Relaxed structures: C2/c Cu6Sn5(100) on Pm-3m SrTl(110)

1 cell of Cu6Sn5(100) on 3 of SrTl(110), with [010] along [1-11]; the film is strained by +0.6% and −3.5% in the plane and +1.5% along its normal. The learned potential PET-MAD placed the film on the substrate, for up to three pairs of terminations. DFT then relaxed up to 6 Å on each side of the interface, with the rest of the substrate held and the rest of the film rigid, and the same atoms of each slab alone.

The interface (36 Cu, 30 Sn, 15 Sr and 15 Tl atoms), relaxed in r2SCAN+rVV10:
96
Lattice="4.033 5.7036 0 -8.0661 5.7036 0 0 0 43.2" pbc="T T F"
Sr -0.002 0.01 6.975
Sr -4.035 5.713 6.975
Sr -0.002 5.713 6.975
Tl -2.019 2.868 7.186
Tl 2.014 2.868 7.186
Tl -2.019 8.572 7.186
Tl -6.047 5.707 9.796
Tl -2.014 5.707 9.796
Tl 2.019 5.707 9.796
Sr -0.002 2.852 9.969
Sr -4.035 8.555 9.969
Sr -0.002 8.555 9.969
Sr 0 0 12.772
Tl -2.017 2.852 12.772
Tl 2.017 2.852 12.772
Sr -4.033 5.704 12.772
Sr 0 5.704 12.772
Tl -2.017 8.555 12.772
Sr -3.915 8.608 15.466
Sr -0.108 2.747 15.559
Sr -0.018 8.511 15.635
Tl 2.078 5.587 15.739
Tl -2.158 5.675 15.828
Tl -5.938 5.728 16.003
Tl -5.925 8.485 17.922
Tl -2.212 8.679 18.284
Sr 0.034 5.511 18.354
Tl -2.135 2.888 18.496
Sr -0.042 0.301 19.168
Sr -3.959 5.831 19.222
Sn 2.394 3.449 20.706
Sn -0.289 7.974 20.7
Cu -2.985 8.707 20.887
Cu 1.08 5.736 21.093
Sn -1.028 4.081 21.444
Sn -6.201 5.35 21.842
Cu 0.66 2 22.032
Cu -3.577 4.393 22.087
Sn -2.948 6.767 22.797
Sn 2.831 6.202 22.959
Cu -4.065 9.355 23.026
Cu 1.224 4.171 23.117
Cu -0.161 6.415 23.08
Cu -1.441 8.804 23.104
Cu -0.488 2.692 24.191
Cu -4.696 5.273 24.193
Sn -5.801 7.664 24.237
Sn -3.103 2.921 24.27
Cu 2.864 4.462 25.132
Cu -1.27 7.224 25.134
Sn 0.176 4.978 25.397
Sn -2.61 9.558 25.386
Sn -0.175 0.966 26.177
Sn -3.001 5.536 26.176
Cu -1.594 3.285 26.393
Cu -5.652 6.099 26.395
Sn 0.291 7.549 27.33
Sn -5.003 8.602 27.328
Cu 1.908 5.271 27.381
Cu -2.33 7.84 27.381
Cu -1.389 1.708 28.507
Sn 0.074 3.786 28.508
Cu -2.743 4.069 28.509
Sn -5.565 4.356 28.511
Cu -4.098 6.432 28.512
Cu -6.776 6.922 28.508
Cu 0.877 6.002 29.64
Cu -3.364 8.573 29.638
Sn 3.553 5.245 29.695
Sn -1.747 6.294 29.693
Cu 0.166 2.043 30.623
Cu -3.894 4.853 30.627
Sn -2.486 2.605 30.843
Sn -5.311 7.174 30.843
Sn 1.175 4.269 31.638
Sn -1.625 8.867 31.638
Cu -0.195 6.619 31.858
Cu -4.295 9.374 31.859
Sn 0.306 0.495 32.82
Sn -2.388 5.244 32.819
Cu -0.803 2.865 32.87
Cu -4.993 5.495 32.867
Cu 2.58 4.432 33.912
Cu 0.01 5.038 33.873
Cu -1.312 7.485 33.911
Cu -2.738 9.71 33.873
Sn 1.387 7.201 34.251
Sn -4.317 7.689 34.251
Cu -1.789 3.828 35.043
Cu -6.227 6.107 35.044
Sn 0.689 2.721 35.331
Sn -4.361 4.142 35.326
Cu 1.43 5.191 35.97
Cu -2.406 8.32 35.968
Sn -1.016 6.124 36.294
Sn -4.101 10.321 36.297

The strained slab of C2/c Cu6Sn5(100) alone (36 Cu and 30 Sn atoms), relaxed in r2SCAN+rVV10:
66
Lattice="4.033 5.7036 0 -8.0661 5.7036 0 0 0 28.8" pbc="T T F"
Sn -0.494 7.691 6.577
Sn -5.41 9.296 6.576
Cu 0.909 5.532 6.934
Cu -2.906 8.692 6.933
Sn -1.141 4.017 7.512
Sn -6.194 5.427 7.51
Cu 0.737 2.049 7.883
Cu -3.711 4.312 7.884
Sn 2.8 6.191 8.613
Sn -2.898 6.69 8.614
Cu -0.165 6.369 8.998
Cu -1.49 8.824 9.049
Cu -4.053 9.425 8.998
Cu 1.256 4.154 9.05
Cu -0.534 2.659 10.033
Cu -4.713 5.307 10.032
Sn -3.132 2.906 10.103
Sn -5.812 7.674 10.102
Cu 2.834 4.486 11.05
Cu -1.278 7.226 11.051
Sn 0.16 4.984 11.295
Sn -2.638 9.582 11.294
Sn -0.187 0.974 12.067
Sn -3.013 5.544 12.066
Cu -1.606 3.293 12.282
Cu -5.664 6.107 12.285
Sn 0.279 7.557 13.22
Sn -5.015 8.61 13.217
Cu 1.895 5.279 13.27
Cu -2.342 7.848 13.27
Cu -1.402 1.716 14.397
Sn 0.062 3.794 14.397
Cu -2.755 4.078 14.399
Sn -5.577 4.364 14.4
Cu -4.111 6.44 14.402
Cu -6.789 6.93 14.398
Cu 0.864 6.01 15.53
Cu -3.376 8.581 15.528
Sn 3.54 5.254 15.584
Sn -1.759 6.302 15.583
Cu 0.154 2.051 16.513
Cu -3.906 4.861 16.516
Sn -2.498 2.614 16.732
Sn -5.324 7.182 16.732
Sn 1.162 4.278 17.528
Sn -1.637 8.875 17.528
Cu -0.207 6.627 17.748
Cu -4.307 9.382 17.748
Sn 0.293 0.503 18.709
Sn -2.4 5.252 18.709
Cu -0.815 2.873 18.759
Cu -5.005 5.503 18.756
Cu 2.568 4.441 19.802
Cu -0.002 5.046 19.763
Cu -1.325 7.494 19.801
Cu -2.751 9.718 19.763
Sn 1.375 7.209 20.14
Sn -4.33 7.697 20.14
Cu -1.801 3.836 20.932
Cu -6.24 6.115 20.934
Sn 0.677 2.729 21.22
Sn -4.374 4.15 21.215
Cu 1.418 5.199 21.859
Cu -2.419 8.328 21.857
Sn -1.028 6.132 22.183
Sn -4.113 10.329 22.187

The interface (36 Cu, 30 Sn, 15 Sr and 15 Tl atoms), relaxed in r2SCAN+rVV10:
96
Lattice="4.033 5.7036 0 -8.0661 5.7036 0 0 0 43.2" pbc="T T F"
Sr -0.002 0.01 7.076
Sr -4.035 5.713 7.076
Sr -0.002 5.713 7.076
Tl -2.019 2.868 7.287
Tl 2.014 2.868 7.287
Tl -2.019 8.572 7.287
Tl -6.047 5.707 9.898
Tl -2.014 5.707 9.898
Tl 2.019 5.707 9.898
Sr -0.002 2.852 10.07
Sr -4.035 8.555 10.07
Sr -0.002 8.555 10.07
Sr 0 0 12.873
Tl -2.017 2.852 12.873
Tl 2.017 2.852 12.873
Sr -4.033 5.704 12.873
Sr 0 5.704 12.873
Tl -2.017 8.555 12.873
Sr -3.981 8.553 15.533
Sr -0.078 2.765 15.668
Tl -2.079 5.73 15.714
Sr -3.971 2.873 15.822
Tl 2.057 5.607 15.844
Tl -6.018 5.705 15.983
Tl -5.886 8.56 18.108
Tl -2.298 8.659 18.28
Sr -0.153 5.528 18.406
Sr -0.159 0.22 18.983
Tl -2.271 2.778 19.09
Sr -4.068 5.818 19.152
Sn 1.863 3.802 20.831
Cu -3.552 8.749 20.814
Sn -0.823 8.367 20.859
Cu 1.02 6.289 21.013
Sn -1.121 4.737 21.588
Sn -6.631 5.236 21.867
Cu 0.169 2.193 22.019
Cu -5.267 7.347 22.024
Cu -3.925 4.836 22.113
Cu -2.461 2.665 22.151
Sn -2.867 7.121 23.036
Cu -0.239 6.835 23.148
Cu -4.434 9.462 23.115
Sn 2.523 6.156 23.186
Cu -0.925 2.975 24.134
Cu -5.042 5.74 24.134
Sn 1.67 2.365 24.368
Sn -3.605 3.454 24.418
Sn 0.081 5.172 25.143
Sn -2.746 9.713 25.132
Cu -1.402 7.454 25.325
Cu 2.68 4.619 25.359
Sn -0.701 1.377 26.295
Cu -1.857 3.75 26.348
Sn -3.473 6.028 26.298
Cu -6.094 6.319 26.348
Cu 1.559 5.401 27.476
Cu -1.121 5.891 27.475
Sn 0.343 7.968 27.475
Cu -2.474 8.252 27.477
Sn -5.296 8.539 27.478
Cu -3.83 10.614 27.48
Cu 0.938 1.348 28.606
Cu -2.888 4.481 28.608
Sn -0.212 3.724 28.662
Sn -5.511 4.773 28.661
Cu 0.435 6.226 29.591
Cu -3.625 9.035 29.594
Sn 3.024 5.653 29.81
Sn -2.217 6.788 29.81
Sn -2.594 2.772 30.637
Sn -5.42 7.341 30.636
Cu -0.005 2.201 30.855
Cu -4.013 5.09 30.853
Sn 0.567 4.706 31.764
Cu -0.498 7.144 31.803
Sn -2.149 9.423 31.764
Cu -4.802 9.611 31.802
Cu 1.494 2.446 32.9
Cu -3.743 3.596 32.899
Cu -1.092 2.936 33
Cu -5.069 5.866 32.999
Sn 0.031 0.348 33.065
Sn -2.25 5.671 33.063
Cu 2.064 4.626 33.942
Cu -1.578 8.033 33.939
Sn 1.098 7.267 34.396
Sn -4.385 8.064 34.394
Cu -1.786 4.053 35.146
Cu -6.352 6.152 35.145
Sn 0.403 2.664 35.466
Sn -4.313 4.552 35.463
Cu 0.581 5.204 35.843
Cu -2.613 9.237 35.844
Sn 3.407 5.138 36.207
Sn -1.617 6.599 36.205

The strained slab of C2/c Cu6Sn5(100) alone (36 Cu and 30 Sn atoms), relaxed in r2SCAN+rVV10:
66
Lattice="4.033 5.7036 0 -8.0661 5.7036 0 0 0 28.8" pbc="T T F"
Sn 2.235 3.905 6.64
Sn -0.849 8.098 6.64
Cu 0.835 6.061 7.011
Cu -3.348 8.701 7.011
Sn -1.169 4.637 7.616
Sn -6.707 5.361 7.617
Cu 0.277 2.242 7.997
Cu -2.64 2.62 7.987
Cu -3.966 4.796 7.998
Cu -5.295 7.42 7.987
Sn 2.516 6.158 9.012
Sn -2.879 7.083 9.011
Cu -0.282 6.812 9.126
Cu -4.428 9.504 9.126
Cu -1.027 2.971 10.009
Cu -5.088 5.782 10.01
Sn 1.63 2.423 10.314
Sn -3.686 3.461 10.315
Sn 0.04 5.163 11.063
Sn -2.767 9.749 11.063
Cu 2.641 4.677 11.295
Cu -1.442 7.459 11.293
Sn -0.752 1.404 12.217
Sn -3.524 6.054 12.22
Cu -1.908 3.776 12.27
Cu -6.145 6.346 12.27
Cu 1.507 5.428 13.398
Cu -1.172 5.917 13.397
Sn 0.291 7.994 13.398
Cu -2.526 8.278 13.399
Sn -5.348 8.565 13.4
Cu -3.881 10.64 13.402
Cu 0.887 1.374 14.528
Cu -2.939 4.507 14.53
Sn -0.263 3.751 14.585
Sn -5.562 4.8 14.583
Cu 0.384 6.252 15.513
Cu -3.676 9.062 15.516
Sn 2.972 5.679 15.732
Sn -2.269 6.814 15.733
Sn -2.646 2.798 16.56
Sn -5.471 7.368 16.559
Cu -0.056 2.227 16.777
Cu -4.064 5.117 16.775
Sn 0.516 4.732 17.687
Cu -0.549 7.17 17.726
Sn -2.201 9.449 17.687
Cu -4.854 9.637 17.725
Cu 1.442 2.472 18.822
Cu -3.795 3.622 18.822
Cu -1.143 2.963 18.922
Cu -5.12 5.892 18.922
Sn -0.02 0.375 18.987
Sn -2.301 5.697 18.986
Cu 2.013 4.652 19.865
Cu -1.629 8.059 19.861
Sn 1.047 7.293 20.319
Sn -4.436 8.09 20.316
Cu -1.837 4.079 21.069
Cu -6.404 6.179 21.068
Sn 0.351 2.69 21.389
Sn -4.365 4.578 21.386
Cu 0.529 5.23 21.766
Cu -2.664 9.263 21.767
Sn 3.356 5.164 22.13
Sn -1.668 6.625 22.127

The interface (36 Cu, 30 Sn, 15 Sr and 15 Tl atoms), relaxed in r2SCAN+rVV10:
96
Lattice="4.033 5.7036 0 -8.0661 5.7036 0 0 0 43.2" pbc="T T F"
Sr -0.002 0.01 7.079
Sr -4.035 5.713 7.079
Sr -0.002 5.713 7.079
Tl -2.019 2.868 7.29
Tl 2.014 2.868 7.29
Tl -2.019 8.572 7.29
Tl -6.047 5.707 9.901
Tl -2.014 5.707 9.901
Tl 2.019 5.707 9.901
Sr -0.002 2.852 10.073
Sr -4.035 8.555 10.073
Sr -0.002 8.555 10.073
Sr 0 0 12.876
Tl -2.017 2.852 12.876
Tl 2.017 2.852 12.876
Sr -4.033 5.704 12.876
Sr 0 5.704 12.876
Tl -2.017 8.555 12.876
Sr 0 2.842 15.585
Sr -4.045 2.864 15.681
Sr -3.967 8.561 15.709
Tl -2.019 5.684 15.787
Tl 2.018 5.712 15.77
Tl -6.004 5.75 16.03
Tl 1.868 2.682 18.241
Tl -1.89 2.811 18.294
Tl -1.954 8.811 18.459
Sr 0.053 5.692 18.671
Sr 3.794 5.427 18.777
Sr -3.821 5.9 18.973
Cu -1.524 2.039 20.776
Cu -5.869 4.675 20.807
Sn -6.847 7.229 20.947
Sn -0.108 8.272 20.86
Sn -3.732 8.738 21.474
Sn -0.746 4.419 21.609
Cu -2.068 6.719 21.841
Cu 1.845 3.848 21.878
Sn -4.149 5.202 22.693
Sn 2.605 6.184 22.778
Cu -2.5 2.893 23.004
Cu -6.791 5.383 23.001
Cu 0.774 4.585 24.007
Cu -1.872 5.084 24.027
Sn -0.411 7.167 23.996
Cu -3.255 7.423 23.977
Sn -6.083 7.7 24.003
Cu -4.574 9.739 24.012
Cu 0.185 0.495 25.141
Sn -0.928 2.885 25.199
Cu -3.629 3.648 25.154
Sn -2.208 9.599 25.188
Cu -0.289 5.371 26.113
Cu -4.349 8.181 26.116
Sn 2.299 4.799 26.332
Sn -2.942 5.933 26.332
Sn -6.144 6.487 27.159
Sn 0.715 7.621 27.16
Cu -0.729 1.346 27.377
Cu -4.737 4.236 27.375
Sn -0.08 3.849 28.31
Sn -2.852 8.5 28.312
Cu -1.236 6.222 28.363
Cu -5.473 8.791 28.363
Cu 0.824 1.679 29.494
Cu -1.854 2.17 29.491
Sn -3.07 4.737 29.49
Cu -5.886 5.021 29.491
Sn 3.39 5.307 29.493
Cu -0.5 8.363 29.489
Cu 1.559 3.82 30.62
Cu -2.267 6.953 30.623
Sn 0.409 6.197 30.677
Sn -4.89 7.245 30.676
Cu -2.988 2.946 31.591
Cu -6.998 5.833 31.591
Sn -0.392 2.439 31.833
Sn -1.622 9.256 31.833
Sn -1.985 5.189 32.588
Sn -4.745 9.843 32.587
Cu 0.648 4.66 32.855
Cu -3.371 7.532 32.856
Cu -0.074 0.768 33.771
Cu -3.976 3.813 33.772
Sn -5.556 6.226 33.887
Sn 1.151 7.16 33.882
Cu 2.262 4.987 34.887
Cu -0.637 5.381 34.904
Cu -3.138 5.903 34.89
Cu -4.474 8.505 34.905
Sn 0.734 3.005 35.128
Sn -1.777 8.004 35.126
Cu -1.182 1.497 35.897
Cu -5.029 4.611 35.903
Sn -2.487 3.731 36.218
Sn -3.537 10.801 36.214

The strained slab of C2/c Cu6Sn5(100) alone (36 Cu and 30 Sn atoms), relaxed in r2SCAN+rVV10:
66
Lattice="4.033 5.7036 0 -8.0661 5.7036 0 0 0 28.8" pbc="T T F"
Sn -6.76 6.67 6.65
Sn 0.332 8.145 6.649
Cu -0.914 2.376 7.049
Cu -1.737 9.768 7.049
Sn -0.743 4.91 7.337
Sn -4.068 8.762 7.34
Cu 1.453 3.535 7.716
Cu -2.04 7.15 7.719
Sn -4.033 5.272 8.482
Sn 2.561 6.04 8.482
Cu -2.408 2.959 8.946
Cu -6.814 5.281 8.948
Sn -0.384 7.244 9.826
Sn -6.15 7.651 9.827
Cu 0.714 4.648 9.855
Cu -3.336 7.476 9.857
Cu -1.848 5.15 9.964
Cu -4.66 9.725 9.968
Cu 0.173 0.465 11.079
Sn -0.92 2.885 11.11
Cu -3.602 3.678 11.082
Sn -2.216 9.605 11.11
Cu -0.311 5.387 12.023
Cu -4.371 8.197 12.027
Sn 2.278 4.814 12.242
Sn -2.963 5.949 12.243
Sn -6.166 6.503 13.069
Sn 0.693 7.637 13.07
Cu -0.751 1.362 13.288
Cu -4.759 4.252 13.286
Sn -0.102 3.865 14.22
Sn -2.874 8.516 14.223
Cu -1.258 6.238 14.273
Cu -5.495 8.807 14.273
Cu 0.802 1.695 15.405
Cu -1.876 2.186 15.401
Sn -3.091 4.753 15.4
Cu -5.908 5.037 15.402
Sn 3.369 5.323 15.403
Cu -0.522 8.379 15.4
Cu 1.537 3.836 16.531
Cu -2.289 6.969 16.533
Sn 0.387 6.213 16.587
Sn -4.912 7.261 16.586
Cu -3.01 2.962 17.501
Cu -7.019 5.848 17.501
Sn -0.414 2.455 17.744
Sn -1.644 9.272 17.744
Sn -2.007 5.205 18.499
Sn -4.767 9.859 18.498
Cu 0.626 4.676 18.766
Cu -3.393 7.548 18.767
Cu -0.096 0.784 19.681
Cu -3.997 3.829 19.682
Sn -5.578 6.242 19.797
Sn 1.129 7.176 19.793
Cu 2.24 5.003 20.798
Cu -0.659 5.397 20.815
Cu -3.159 5.919 20.801
Cu -4.495 8.521 20.815
Sn 0.712 3.021 21.038
Sn -1.799 8.02 21.036
Cu -1.203 1.513 21.807
Cu -5.05 4.626 21.813
Sn -2.509 3.747 22.128
Sn -3.559 10.817 22.125
